Relaxed structures from a DFT study of these cases:
- a 2-atom Al cluster on bare Ge(100), with buckled dimers (p(2×2))
- a single Al adatom on bare Ge(100), with buckled dimers (p(2×2))
- a 3-atom Al cluster on bare Ge(100), with buckled dimers (p(2×2))
- a 4-atom Al cluster on bare Ge(100), with buckled dimers (p(2×2))
- a 5-atom Al cluster on bare Ge(100), with buckled dimers (p(2×2))
- a 6-atom Al cluster on bare Ge(100), with buckled dimers (p(2×2))

They can include metastable forms and reference structures, such as a clean host or a free molecule. Learned potentials proposed many of the starting structures, and made any amorphous part.

A slab (Al5Ge56H16), relaxed in r2SCAN+rVV10 with the first 32 atoms held:
77
Lattice="11.3135 0 0 0 11.3135 0 0 0 28.2" pbc="T T F"
H 3.683 0.842 2.007
H 9.322 0.855 2
H 4.815 1.974 2.007
H 10.459 1.992 2
H 0.855 3.665 2
H 6.499 3.683 2.007
H 1.992 4.802 2
H 7.63 4.815 2.007
H 3.665 6.512 2
H 9.34 6.499 2.007
H 4.802 7.648 2
H 10.472 7.63 2.007
H 0.842 9.34 2.007
H 6.512 9.322 2
H 1.974 10.472 2.007
H 7.648 10.459 2
Ge 2.828 0 2.938
Ge 8.485 0 2.938
Ge 0 2.828 2.938
Ge 5.657 2.828 2.938
Ge 2.828 5.657 2.938
Ge 8.485 5.657 2.938
Ge 0 8.485 2.938
Ge 5.657 8.485 2.938
Ge 1.414 1.414 4.352
Ge 7.071 1.414 4.352
Ge 4.243 4.242 4.352
Ge 9.899 4.242 4.352
Ge 1.414 7.071 4.352
Ge 7.071 7.071 4.352
Ge 4.243 9.899 4.352
Ge 9.899 9.899 4.352
Ge 11.311 0.032 5.759
Ge 2.791 2.841 5.76
Ge 8.522 2.815 5.76
Ge 0.002 5.624 5.759
Ge 5.647 5.69 5.761
Ge 2.864 8.479 5.758
Ge 8.45 8.49 5.758
Ge 5.667 11.279 5.761
Ge 4.201 1.376 7.098
Ge 7.113 4.281 7.098
Ge 9.848 7.023 7.109
Ge 1.466 9.947 7.108
Ge 9.937 1.438 7.247
Ge 1.377 4.219 7.247
Ge 4.268 7.105 7.247
Ge 7.046 9.865 7.247
Ge 5.657 2.828 8.338
Ge 0 8.485 8.335
Ge 2.842 0.013 8.605
Ge 8.472 5.643 8.605
Ge 2.822 5.662 8.596
Ge 8.492 11.308 8.597
Ge 0 2.828 8.807
Ge 5.657 8.485 8.805
Ge 6.992 1.494 9.839
Ge 4.321 4.162 9.839
Ge 1.317 7.155 9.863
Ge 9.997 9.814 9.863
Ge 1.527 1.388 10.19
Ge 9.786 4.268 10.19
Ge 7.095 6.958 10.187
Ge 4.218 10.012 10.187
Ge 10.866 6.212 11.401
Ge 9.045 8.041 11.381
Ge 2.268 8.929 11.381
Ge 0.448 10.757 11.4
Ge 5.259 0.6 11.455
Ge 3.429 2.431 11.458
Ge 7.884 3.226 11.458
Ge 6.054 5.056 11.455
Al 7.56 0.923 12.449
Al 3.753 4.734 12.449
Al 1.828 6.664 12.551
Al 9.486 10.306 12.552
Al 0 8.485 13.363

A slab (Al5Ge56H16, net moment 1 μB), relaxed in r2SCAN+rVV10 with the first 32 atoms held:
77
Lattice="11.3135 0 0 0 11.3135 0 0 0 28.2" pbc="T T F"
H 3.683 0.842 2.007
H 9.322 0.855 2
H 4.815 1.974 2.007
H 10.459 1.992 2
H 0.855 3.665 2
H 6.499 3.683 2.007
H 1.992 4.802 2
H 7.63 4.815 2.007
H 3.665 6.512 2
H 9.34 6.499 2.007
H 4.802 7.648 2
H 10.472 7.63 2.007
H 0.842 9.34 2.007
H 6.512 9.322 2
H 1.974 10.472 2.007
H 7.648 10.459 2
Ge 2.828 0 2.938
Ge 8.485 0 2.938
Ge 0 2.828 2.938
Ge 5.657 2.828 2.938
Ge 2.828 5.657 2.938
Ge 8.485 5.657 2.938
Ge 0 8.485 2.938
Ge 5.657 8.485 2.938
Ge 1.414 1.414 4.352
Ge 7.071 1.414 4.352
Ge 4.243 4.242 4.352
Ge 9.899 4.242 4.352
Ge 1.414 7.071 4.352
Ge 7.071 7.071 4.352
Ge 4.243 9.899 4.352
Ge 9.899 9.899 4.352
Ge 5.655 0.001 5.745
Ge 8.506 2.82 5.746
Ge 2.837 8.464 5.746
Ge 8.508 8.462 5.748
Ge 11.299 0.026 5.769
Ge 2.781 2.875 5.771
Ge 0.039 5.617 5.781
Ge 5.631 5.671 5.769
Ge 4.218 1.439 7.093
Ge 7.06 4.218 7.108
Ge 9.931 7.039 7.144
Ge 1.439 9.91 7.108
Ge 7.087 9.883 7.129
Ge 9.946 1.497 7.23
Ge 4.16 7.024 7.23
Ge 1.411 4.245 7.337
Ge 8.482 0.029 8.511
Ge 2.768 0.092 8.49
Ge 5.565 2.889 8.49
Ge 8.544 5.56 8.502
Ge 0.096 8.426 8.502
Ge 5.627 8.488 8.511
Ge 0.016 2.835 8.844
Ge 2.821 5.641 8.843
Ge 6.993 1.462 9.835
Ge 6.965 6.901 9.803
Ge 4.194 9.977 9.835
Ge 10.069 10.005 9.803
Ge 1.588 1.406 10.196
Ge 4.25 4.069 10.196
Ge 9.798 4.307 10.223
Ge 1.35 7.172 10.223
Ge 8.878 8.092 10.81
Ge 5.22 0.437 11.474
Ge 7.931 3.216 11.483
Ge 6.142 5.099 11.477
Ge 10.667 6.303 11.518
Ge 2.441 9.039 11.483
Ge 0.557 10.828 11.477
Ge 3.345 2.312 11.812
Al 7.763 0.784 12.243
Al 4.873 9.207 12.243
Al 6.81 7.296 12.549
Al 9.674 10.16 12.549
Al 9.352 7.618 13.294

A slab (Al5Ge56H16, net moment 1 μB), relaxed in r2SCAN+rVV10 with the first 32 atoms held:
77
Lattice="11.3135 0 0 0 11.3135 0 0 0 28.2" pbc="T T F"
H 3.683 0.842 2.007
H 9.322 0.855 2
H 4.815 1.974 2.007
H 10.459 1.992 2
H 0.855 3.665 2
H 6.499 3.683 2.007
H 1.992 4.802 2
H 7.63 4.815 2.007
H 3.665 6.512 2
H 9.34 6.499 2.007
H 4.802 7.648 2
H 10.472 7.63 2.007
H 0.842 9.34 2.007
H 6.512 9.322 2
H 1.974 10.472 2.007
H 7.648 10.459 2
Ge 2.828 0 2.938
Ge 8.485 0 2.938
Ge 0 2.828 2.938
Ge 5.657 2.828 2.938
Ge 2.828 5.657 2.938
Ge 8.485 5.657 2.938
Ge 0 8.485 2.938
Ge 5.657 8.485 2.938
Ge 1.414 1.414 4.352
Ge 7.071 1.414 4.352
Ge 4.243 4.242 4.352
Ge 9.899 4.242 4.352
Ge 1.414 7.071 4.352
Ge 7.071 7.071 4.352
Ge 4.243 9.899 4.352
Ge 9.899 9.899 4.352
Ge 11.292 0.021 5.758
Ge 2.81 2.848 5.751
Ge 8.482 2.83 5.771
Ge 0.019 5.651 5.754
Ge 5.644 5.67 5.78
Ge 2.879 8.435 5.753
Ge 8.466 8.503 5.752
Ge 5.664 11.293 5.754
Ge 4.248 1.431 7.101
Ge 9.883 7.066 7.103
Ge 1.438 9.874 7.051
Ge 9.885 1.425 7.223
Ge 1.451 4.279 7.216
Ge 7.058 4.256 7.167
Ge 7.036 9.862 7.218
Ge 4.26 7.056 7.29
Ge 0.082 8.441 8.436
Ge 2.873 11.231 8.431
Ge 5.633 2.819 8.533
Ge 8.496 5.679 8.535
Ge 8.39 0.031 8.615
Ge 11.282 2.922 8.608
Ge 2.845 5.654 8.761
Ge 5.664 8.468 8.764
Ge 1.599 1.506 9.77
Ge 9.809 9.715 9.779
Ge 6.88 1.365 10.041
Ge 9.947 4.424 10.039
Ge 1.238 7.022 10.096
Ge 4.29 10.075 10.093
Ge 4.323 4.157 10.158
Ge 7.162 6.99 10.164
Ge 0.348 10.972 10.949
Ge 8.206 3.103 11.193
Ge 2.407 8.906 11.171
Ge 3.402 2.184 11.395
Ge 9.142 7.9 11.4
Ge 6.331 4.981 11.456
Ge 5.264 0.384 11.738
Ge 10.938 6.028 11.739
Al 9.785 1.513 12.376
Al 1.293 1.585 12.573
Al 9.771 9.995 12.587
Al 1.363 9.998 13.079
Al 11.08 0.24 14.265

A slab (Al5Ge56H16, net moment 1 μB), relaxed in r2SCAN+rVV10 with the first 32 atoms held:
77
Lattice="11.3135 0 0 0 11.3135 0 0 0 28.2" pbc="T T F"
H 3.683 0.842 2.007
H 9.322 0.855 2
H 4.815 1.974 2.007
H 10.459 1.992 2
H 0.855 3.665 2
H 6.499 3.683 2.007
H 1.992 4.802 2
H 7.63 4.815 2.007
H 3.665 6.512 2
H 9.34 6.499 2.007
H 4.802 7.648 2
H 10.472 7.63 2.007
H 0.842 9.34 2.007
H 6.512 9.322 2
H 1.974 10.472 2.007
H 7.648 10.459 2
Ge 2.828 0 2.938
Ge 8.485 0 2.938
Ge 0 2.828 2.938
Ge 5.657 2.828 2.938
Ge 2.828 5.657 2.938
Ge 8.485 5.657 2.938
Ge 0 8.485 2.938
Ge 5.657 8.485 2.938
Ge 1.414 1.414 4.352
Ge 7.071 1.414 4.352
Ge 4.243 4.242 4.352
Ge 9.899 4.242 4.352
Ge 1.414 7.071 4.352
Ge 7.071 7.071 4.352
Ge 4.243 9.899 4.352
Ge 9.899 9.899 4.352
Ge 0.005 0.012 5.743
Ge 5.644 5.651 5.743
Ge 8.481 8.488 5.747
Ge 5.629 0.028 5.752
Ge 8.514 2.81 5.768
Ge 2.784 2.872 5.783
Ge 0.043 5.614 5.772
Ge 2.847 8.456 5.767
Ge 7.078 4.253 7.116
Ge 9.92 7.047 7.094
Ge 1.403 9.891 7.115
Ge 7.049 9.919 7.134
Ge 4.203 1.453 7.153
Ge 9.992 1.455 7.214
Ge 4.201 6.976 7.213
Ge 1.413 4.243 7.34
Ge 2.751 0.049 8.53
Ge 8.521 0.013 8.496
Ge 5.606 2.905 8.531
Ge 8.572 5.596 8.492
Ge 0.059 8.395 8.49
Ge 5.642 8.447 8.497
Ge 11.303 2.853 8.841
Ge 2.803 5.666 8.841
Ge 7.224 1.592 9.821
Ge 7.135 7.024 9.829
Ge 4.062 9.743 9.82
Ge 9.942 9.829 9.824
Ge 1.432 1.3 10.224
Ge 4.354 4.223 10.225
Ge 9.889 4.431 10.208
Ge 1.223 7.078 10.208
Al 5.246 0.407 10.711
Ge 3.446 2.208 11.427
Ge 8.009 3.405 11.495
Ge 6.22 5.294 11.5
Ge 8.918 8.05 11.453
Ge 2.251 8.959 11.493
Ge 0.358 10.745 11.492
Ge 10.791 6.177 11.813
Al 6.386 7.734 12.245
Al 9.23 10.581 12.239
Al 7.273 1.171 12.429
Al 4.485 9.693 12.428
Ge 4.755 0.898 13.221

A slab (Al5Ge56H16, net moment 1 μB), relaxed in r2SCAN+rVV10 with the first 32 atoms held:
77
Lattice="11.3135 0 0 0 11.3135 0 0 0 28.2" pbc="T T F"
H 3.683 0.842 2.007
H 9.322 0.855 2
H 4.815 1.974 2.007
H 10.459 1.992 2
H 0.855 3.665 2
H 6.499 3.683 2.007
H 1.992 4.802 2
H 7.63 4.815 2.007
H 3.665 6.512 2
H 9.34 6.499 2.007
H 4.802 7.648 2
H 10.472 7.63 2.007
H 0.842 9.34 2.007
H 6.512 9.322 2
H 1.974 10.472 2.007
H 7.648 10.459 2
Ge 2.828 0 2.938
Ge 8.485 0 2.938
Ge 0 2.828 2.938
Ge 5.657 2.828 2.938
Ge 2.828 5.657 2.938
Ge 8.485 5.657 2.938
Ge 0 8.485 2.938
Ge 5.657 8.485 2.938
Ge 1.414 1.414 4.352
Ge 7.071 1.414 4.352
Ge 4.243 4.242 4.352
Ge 9.899 4.242 4.352
Ge 1.414 7.071 4.352
Ge 7.071 7.071 4.352
Ge 4.243 9.899 4.352
Ge 9.899 9.899 4.352
Ge 0.009 0.008 5.761
Ge 8.515 2.808 5.759
Ge 2.787 2.859 5.758
Ge 0.014 5.626 5.757
Ge 5.636 5.695 5.754
Ge 2.858 8.465 5.767
Ge 8.455 8.494 5.763
Ge 5.661 11.3 5.753
Ge 4.196 1.398 7.084
Ge 7.077 4.268 7.076
Ge 9.884 7.045 7.1
Ge 1.458 9.913 7.127
Ge 9.945 1.425 7.224
Ge 7.031 9.875 7.227
Ge 1.402 4.251 7.264
Ge 4.251 7.074 7.267
Ge 5.595 2.884 8.388
Ge 0.059 8.415 8.424
Ge 8.49 5.621 8.525
Ge 2.844 0.016 8.555
Ge 8.479 11.31 8.576
Ge 0.036 2.804 8.744
Ge 2.84 5.656 8.711
Ge 5.614 8.514 8.766
Ge 6.979 1.499 9.797
Ge 9.983 9.817 9.833
Ge 1.384 7.165 10.041
Ge 1.612 1.452 10.106
Ge 4.153 4.028 10.059
Ge 9.823 4.248 10.075
Ge 7.151 7.055 10.085
Ge 4.218 10.064 10.162
Ge 6.279 4.903 10.867
Ge 0.456 10.871 11.195
Ge 10.917 6.062 11.339
Ge 9.061 8.016 11.347
Ge 5.213 0.652 11.432
Ge 8.02 3.179 11.419
Ge 2.334 8.996 11.416
Ge 3.284 2.403 11.767
Al 7.549 0.82 12.314
Al 9.589 10.415 12.567
Al 0.813 9.354 13.334
Al 10.421 7.16 13.447
Al 10.016 9.153 14.902

A slab (Al5Ge56H16), relaxed in PBEsol with the first 32 atoms held:
77
Lattice="11.3135 0 0 0 11.3135 0 0 0 28.2" pbc="T T F"
H 3.683 0.842 2.007
H 9.322 0.855 2
H 4.815 1.974 2.007
H 10.459 1.992 2
H 0.855 3.665 2
H 6.499 3.683 2.007
H 1.992 4.802 2
H 7.63 4.815 2.007
H 3.665 6.512 2
H 9.34 6.499 2.007
H 4.802 7.648 2
H 10.472 7.63 2.007
H 0.842 9.34 2.007
H 6.512 9.322 2
H 1.974 10.472 2.007
H 7.648 10.459 2
Ge 2.828 0 2.938
Ge 8.485 0 2.938
Ge 0 2.828 2.938
Ge 5.657 2.828 2.938
Ge 2.828 5.657 2.938
Ge 8.485 5.657 2.938
Ge 0 8.485 2.938
Ge 5.657 8.485 2.938
Ge 1.414 1.414 4.352
Ge 7.071 1.414 4.352
Ge 4.243 4.242 4.352
Ge 9.899 4.242 4.352
Ge 1.414 7.071 4.352
Ge 7.071 7.071 4.352
Ge 4.243 9.899 4.352
Ge 9.899 9.899 4.352
Ge 11.309 0.032 5.764
Ge 2.792 2.842 5.765
Ge 8.521 2.813 5.765
Ge 0.002 5.626 5.765
Ge 5.644 5.69 5.764
Ge 2.862 8.479 5.764
Ge 8.45 8.491 5.765
Ge 5.668 11.28 5.765
Ge 4.197 1.371 7.107
Ge 7.12 4.29 7.106
Ge 9.849 7.024 7.125
Ge 1.466 9.949 7.123
Ge 9.934 1.436 7.258
Ge 1.376 4.219 7.256
Ge 4.265 7.104 7.257
Ge 7.044 9.864 7.258
Ge 5.659 2.831 8.34
Ge 0.001 8.487 8.366
Ge 2.842 0.015 8.626
Ge 8.472 5.644 8.629
Ge 2.82 5.661 8.614
Ge 8.488 11.307 8.615
Ge 11.311 2.829 8.815
Ge 5.653 8.482 8.815
Ge 6.989 1.496 9.857
Ge 4.321 4.158 9.856
Ge 1.323 7.157 9.897
Ge 9.988 9.812 9.897
Ge 1.526 1.399 10.202
Ge 9.786 4.262 10.208
Ge 7.082 6.953 10.204
Ge 4.22 10.01 10.204
Ge 10.862 6.203 11.422
Ge 9.021 8.038 11.415
Ge 2.28 8.931 11.421
Ge 0.44 10.78 11.426
Ge 5.254 0.606 11.466
Ge 3.432 2.424 11.472
Ge 7.878 3.227 11.475
Ge 6.056 5.045 11.472
Al 7.532 0.945 12.507
Al 3.774 4.706 12.499
Al 1.85 6.626 12.554
Al 9.454 10.333 12.556
Al 0.008 8.49 13.175

A slab (Al5Ge56H16), relaxed in rev-vdW-DF2 with the first 32 atoms held:
77
Lattice="11.3135 0 0 0 11.3135 0 0 0 28.2" pbc="T T F"
H 3.683 0.842 2.007
H 9.322 0.855 2
H 4.815 1.974 2.007
H 10.459 1.992 2
H 0.855 3.665 2
H 6.499 3.683 2.007
H 1.992 4.802 2
H 7.63 4.815 2.007
H 3.665 6.512 2
H 9.34 6.499 2.007
H 4.802 7.648 2
H 10.472 7.63 2.007
H 0.842 9.34 2.007
H 6.512 9.322 2
H 1.974 10.472 2.007
H 7.648 10.459 2
Ge 2.828 0 2.938
Ge 8.485 0 2.938
Ge 0 2.828 2.938
Ge 5.657 2.828 2.938
Ge 2.828 5.657 2.938
Ge 8.485 5.657 2.938
Ge 0 8.485 2.938
Ge 5.657 8.485 2.938
Ge 1.414 1.414 4.352
Ge 7.071 1.414 4.352
Ge 4.243 4.242 4.352
Ge 9.899 4.242 4.352
Ge 1.414 7.071 4.352
Ge 7.071 7.071 4.352
Ge 4.243 9.899 4.352
Ge 9.899 9.899 4.352
Ge 11.31 0.032 5.793
Ge 2.795 2.839 5.796
Ge 8.519 2.817 5.797
Ge 0.003 5.624 5.793
Ge 5.647 5.689 5.795
Ge 2.863 8.48 5.794
Ge 8.451 8.49 5.794
Ge 5.667 11.281 5.796
Ge 4.198 1.369 7.175
Ge 7.116 4.288 7.175
Ge 9.849 7.021 7.18
Ge 1.465 9.949 7.18
Ge 9.932 1.435 7.311
Ge 1.382 4.221 7.31
Ge 4.265 7.101 7.311
Ge 7.048 9.868 7.311
Ge 5.657 2.828 8.448
Ge 0 8.485 8.444
Ge 2.839 0.011 8.722
Ge 8.475 5.645 8.722
Ge 2.825 5.66 8.702
Ge 8.489 11.31 8.702
Ge 0 2.828 8.89
Ge 5.657 8.485 8.891
Ge 6.992 1.491 9.99
Ge 4.322 4.165 9.99
Ge 1.323 7.154 10.006
Ge 9.991 9.816 10.006
Ge 1.516 1.404 10.323
Ge 9.799 4.252 10.323
Ge 7.083 6.969 10.324
Ge 4.231 10 10.324
Ge 5.261 0.587 11.634
Ge 3.42 2.433 11.632
Ge 7.895 3.223 11.632
Ge 6.053 5.069 11.634
Ge 10.877 6.197 11.567
Ge 9.032 8.05 11.561
Ge 2.282 8.92 11.562
Ge 0.437 10.773 11.567
Al 7.554 0.928 12.678
Al 3.76 4.728 12.678
Al 1.84 6.644 12.74
Al 9.473 10.326 12.74
Al 0 8.485 13.566

A slab (Al5Ge56H16, net moment 1 μB), relaxed in PBEsol with the first 32 atoms held:
77
Lattice="11.3135 0 0 0 11.3135 0 0 0 28.2" pbc="T T F"
H 3.683 0.842 2.007
H 9.322 0.855 2
H 4.815 1.974 2.007
H 10.459 1.992 2
H 0.855 3.665 2
H 6.499 3.683 2.007
H 1.992 4.802 2
H 7.63 4.815 2.007
H 3.665 6.512 2
H 9.34 6.499 2.007
H 4.802 7.648 2
H 10.472 7.63 2.007
H 0.842 9.34 2.007
H 6.512 9.322 2
H 1.974 10.472 2.007
H 7.648 10.459 2
Ge 2.828 0 2.938
Ge 8.485 0 2.938
Ge 0 2.828 2.938
Ge 5.657 2.828 2.938
Ge 2.828 5.657 2.938
Ge 8.485 5.657 2.938
Ge 0 8.485 2.938
Ge 5.657 8.485 2.938
Ge 1.414 1.414 4.352
Ge 7.071 1.414 4.352
Ge 4.243 4.242 4.352
Ge 9.899 4.242 4.352
Ge 1.414 7.071 4.352
Ge 7.071 7.071 4.352
Ge 4.243 9.899 4.352
Ge 9.899 9.899 4.352
Ge 0.008 0.007 5.767
Ge 8.517 2.808 5.765
Ge 2.786 2.859 5.762
Ge 0.009 5.629 5.766
Ge 5.635 5.698 5.758
Ge 2.855 8.467 5.774
Ge 8.455 8.493 5.77
Ge 5.663 11.295 5.751
Ge 4.186 1.376 7.083
Ge 7.068 4.26 7.084
Ge 9.86 7.03 7.126
Ge 1.442 9.902 7.148
Ge 9.947 1.426 7.236
Ge 7.028 9.874 7.234
Ge 1.402 4.253 7.271
Ge 4.247 7.074 7.274
Ge 5.574 2.873 8.377
Ge 0.051 8.393 8.456
Ge 2.833 0.01 8.576
Ge 8.472 0.001 8.587
Ge 8.458 5.609 8.574
Ge 2.845 5.65 8.721
Ge 0.043 2.805 8.76
Ge 5.609 8.517 8.776
Ge 6.981 1.519 9.802
Ge 10.003 9.849 9.851
Ge 1.644 1.483 10.131
Ge 4.172 4.024 10.055
Ge 9.827 4.242 10.101
Ge 7.154 7.099 10.139
Ge 1.397 7.16 10.076
Ge 4.233 10.077 10.18
Ge 6.316 4.912 10.839
Ge 0.49 10.881 11.211
Ge 5.215 0.675 11.444
Ge 8.026 3.177 11.444
Ge 10.917 6.06 11.377
Ge 9.094 8.033 11.381
Ge 2.346 9.011 11.43
Ge 3.317 2.427 11.804
Al 7.553 0.81 12.324
Al 9.607 10.42 12.569
Al 0.801 9.318 13.341
Al 10.397 7.139 13.496
Al 10.012 9.171 14.925

A slab (Al5Ge56H16, net moment 1 μB), relaxed in rev-vdW-DF2 with the first 32 atoms held:
77
Lattice="11.3135 0 0 0 11.3135 0 0 0 28.2" pbc="T T F"
H 3.683 0.842 2.007
H 9.322 0.855 2
H 4.815 1.974 2.007
H 10.459 1.992 2
H 0.855 3.665 2
H 6.499 3.683 2.007
H 1.992 4.802 2
H 7.63 4.815 2.007
H 3.665 6.512 2
H 9.34 6.499 2.007
H 4.802 7.648 2
H 10.472 7.63 2.007
H 0.842 9.34 2.007
H 6.512 9.322 2
H 1.974 10.472 2.007
H 7.648 10.459 2
Ge 2.828 0 2.938
Ge 8.485 0 2.938
Ge 0 2.828 2.938
Ge 5.657 2.828 2.938
Ge 2.828 5.657 2.938
Ge 8.485 5.657 2.938
Ge 0 8.485 2.938
Ge 5.657 8.485 2.938
Ge 1.414 1.414 4.352
Ge 7.071 1.414 4.352
Ge 4.243 4.242 4.352
Ge 9.899 4.242 4.352
Ge 1.414 7.071 4.352
Ge 7.071 7.071 4.352
Ge 4.243 9.899 4.352
Ge 9.899 9.899 4.352
Ge 0.008 0.007 5.798
Ge 8.512 2.81 5.799
Ge 2.789 2.857 5.793
Ge 0.011 5.628 5.791
Ge 5.638 5.694 5.787
Ge 2.853 8.47 5.804
Ge 8.459 8.494 5.801
Ge 5.662 11.301 5.787
Ge 4.195 1.393 7.156
Ge 7.076 4.273 7.154
Ge 9.883 7.041 7.179
Ge 1.452 9.914 7.208
Ge 9.939 1.419 7.292
Ge 1.399 4.25 7.323
Ge 4.251 7.075 7.324
Ge 7.035 9.88 7.291
Ge 5.588 2.889 8.498
Ge 0.066 8.402 8.546
Ge 8.482 5.627 8.647
Ge 2.841 0.02 8.672
Ge 8.474 11.311 8.69
Ge 0.036 2.797 8.835
Ge 2.844 5.652 8.793
Ge 5.615 8.518 8.851
Ge 6.976 1.506 9.953
Ge 9.993 9.82 9.98
Ge 4.124 4.017 10.192
Ge 9.829 4.238 10.206
Ge 7.144 7.076 10.232
Ge 1.409 7.155 10.19
Ge 1.617 1.475 10.252
Ge 4.24 10.07 10.295
Ge 6.271 4.902 11.016
Ge 0.473 10.871 11.374
Ge 10.956 6.022 11.525
Ge 9.07 8.012 11.534
Ge 5.203 0.665 11.614
Ge 8.04 3.178 11.614
Ge 2.386 8.972 11.601
Ge 3.255 2.434 11.974
Al 7.554 0.804 12.513
Al 9.594 10.407 12.749
Al 0.837 9.339 13.53
Al 10.435 7.117 13.655
Al 10.028 9.145 15.115

A slab (Al6Ge56H16), relaxed in r2SCAN+rVV10 with the first 32 atoms held:
78
Lattice="11.3135 0 0 0 11.3135 0 0 0 28.2" pbc="T T F"
H 3.683 0.842 2.007
H 9.322 0.855 2
H 4.815 1.974 2.007
H 10.459 1.992 2
H 0.855 3.665 2
H 6.499 3.683 2.007
H 1.992 4.802 2
H 7.63 4.815 2.007
H 3.665 6.512 2
H 9.34 6.499 2.007
H 4.802 7.648 2
H 10.472 7.63 2.007
H 0.842 9.34 2.007
H 6.512 9.322 2
H 1.974 10.472 2.007
H 7.648 10.459 2
Ge 2.828 0 2.938
Ge 8.485 0 2.938
Ge 0 2.828 2.938
Ge 5.657 2.828 2.938
Ge 2.828 5.657 2.938
Ge 8.485 5.657 2.938
Ge 0 8.485 2.938
Ge 5.657 8.485 2.938
Ge 1.414 1.414 4.352
Ge 7.071 1.414 4.352
Ge 4.243 4.242 4.352
Ge 9.899 4.242 4.352
Ge 1.414 7.071 4.352
Ge 7.071 7.071 4.352
Ge 4.243 9.899 4.352
Ge 9.899 9.899 4.352
Ge 8.462 2.851 5.74
Ge 0.006 11.307 5.742
Ge 2.814 2.841 5.768
Ge 0.016 5.642 5.772
Ge 5.614 5.7 5.772
Ge 2.882 8.432 5.77
Ge 8.472 8.5 5.768
Ge 5.672 11.297 5.772
Ge 4.246 1.418 7.136
Ge 9.884 1.429 7.115
Ge 7.036 4.277 7.117
Ge 9.895 7.067 7.136
Ge 1.446 9.868 7.089
Ge 1.465 4.283 7.247
Ge 7.031 9.849 7.247
Ge 4.25 7.063 7.336
Ge 5.591 2.913 8.51
Ge 8.4 5.723 8.511
Ge 0.122 8.396 8.488
Ge 2.917 11.191 8.488
Ge 8.5 0.033 8.567
Ge 11.28 2.814 8.566
Ge 2.827 5.634 8.836
Ge 5.679 8.486 8.836
Ge 1.468 1.289 9.848
Ge 10.024 9.844 9.848
Ge 6.958 1.461 9.914
Ge 9.852 4.355 9.914
Ge 4.37 4.22 10.204
Ge 7.093 6.943 10.204
Ge 1.459 7.223 10.188
Ge 4.09 9.854 10.188
Al 9.76 1.56 11.013
Ge 5.169 0.466 11.415
Ge 3.301 2.264 11.407
Ge 7.87 3.443 11.374
Ge 10.847 6.143 11.416
Ge 9.049 8.013 11.409
Ge 0.58 10.734 11.511
Ge 6.016 5.297 11.79
Ge 2.462 8.851 11.833
Al 0.97 1.969 12.318
Al 9.342 10.346 12.315
Al 7.33 0.83 12.645
Al 10.485 3.982 12.646
Al 8.609 2.704 13.893

A slab (Al6Ge56H16), relaxed in r2SCAN+rVV10 with the first 32 atoms held:
78
Lattice="11.3135 0 0 0 11.3135 0 0 0 28.2" pbc="T T F"
H 3.683 0.842 2.007
H 9.322 0.855 2
H 4.815 1.974 2.007
H 10.459 1.992 2
H 0.855 3.665 2
H 6.499 3.683 2.007
H 1.992 4.802 2
H 7.63 4.815 2.007
H 3.665 6.512 2
H 9.34 6.499 2.007
H 4.802 7.648 2
H 10.472 7.63 2.007
H 0.842 9.34 2.007
H 6.512 9.322 2
H 1.974 10.472 2.007
H 7.648 10.459 2
Ge 2.828 0 2.938
Ge 8.485 0 2.938
Ge 0 2.828 2.938
Ge 5.657 2.828 2.938
Ge 2.828 5.657 2.938
Ge 8.485 5.657 2.938
Ge 0 8.485 2.938
Ge 5.657 8.485 2.938
Ge 1.414 1.414 4.352
Ge 7.071 1.414 4.352
Ge 4.243 4.242 4.352
Ge 9.899 4.242 4.352
Ge 1.414 7.071 4.352
Ge 7.071 7.071 4.352
Ge 4.243 9.899 4.352
Ge 9.899 9.899 4.352
Ge 0.011 11.302 5.746
Ge 2.812 2.849 5.757
Ge 8.48 2.833 5.755
Ge 0.018 5.64 5.76
Ge 5.613 5.7 5.765
Ge 2.869 8.444 5.768
Ge 8.464 8.501 5.758
Ge 5.673 11.295 5.76
Ge 4.25 1.424 7.107
Ge 7.037 4.276 7.107
Ge 9.889 7.063 7.107
Ge 1.443 9.87 7.112
Ge 9.908 1.405 7.15
Ge 1.442 4.271 7.237
Ge 7.042 9.871 7.237
Ge 4.239 7.074 7.316
Ge 5.565 2.933 8.495
Ge 8.38 5.748 8.495
Ge 0.035 8.435 8.474
Ge 2.878 11.278 8.474
Ge 8.5 0.007 8.581
Ge 11.306 2.813 8.581
Ge 2.847 5.623 8.788
Ge 5.69 8.466 8.788
Ge 7.002 1.521 9.835
Ge 9.792 4.311 9.835
Ge 1.537 1.41 9.896
Ge 9.903 9.776 9.896
Ge 1.286 7.071 10.087
Ge 4.242 10.028 10.087
Ge 4.385 4.245 10.208
Ge 7.069 6.928 10.208
Ge 2.35 8.963 11.269
Ge 0.434 10.879 11.263
Ge 5.165 0.589 11.464
Ge 3.291 2.357 11.455
Ge 7.985 3.328 11.491
Ge 10.724 6.149 11.464
Ge 8.956 8.021 11.455
Ge 6.123 5.19 11.813
Al 7.536 0.805 12.255
Al 10.509 3.777 12.255
Al 1.077 1.94 12.614
Al 9.373 10.235 12.614
Al 1.598 9.714 13.447
Al 11.189 0.124 14.056
